Relaxed crystal structures

LuHfO3F (P-1), relaxed in r2SCAN:
{"group": "P-1", "cell": {"a": 5.281, "b": 5.337, "c": 5.343, "alpha": 89.66, "beta": 101.24, "gamma": 91.91}, "sites": [["Hf", "2i", 0.2885, 0.0167, 0.1976], ["Lu", "2i", 0.2929, 0.4558, 0.7123], ["F", "2i", 0.075, 0.3419, 0.3212], ["O", "2i", 0.0603, 0.1534, 0.8352], ["O", "2i", 0.461, 0.7659, 0.49], ["O", "2i", 0.4461, 0.7547, 0.9882]]}

LuSbO4 (C2/c), relaxed in r2SCAN:
{"group": "C2/c", "cell": {"a": 6.871, "b": 10.808, "c": 5.01, "beta": 129.45}, "sites": [["Lu", "4e", 0, 0.1414, 0.25], ["Sb", "4e", 0, 0.5943, 0.25], ["O", "8f", 0.1623, 0.2886, 0.6627], ["O", "8f", 0.2641, 0.0319, 0.7642]]}

LuHfO3F (P21), relaxed in r2SCAN:
{"group": "P2_1", "cell": {"a": 5.231, "b": 5.27, "c": 5.381, "beta": 99.1}, "sites": [["Hf", "2a", 0.2845, 0.035, 0.9744], ["Lu", "2a", 0.2951, 0.4738, 0.4465], ["O", "2a", 0.0564, 0.3264, 0.0776], ["F", "2a", 0.0876, 0.1402, 0.5818], ["O", "2a", 0.4616, 0.7661, 0.2281], ["O", "2a", 0.4465, 0.7517, 0.7448]]}
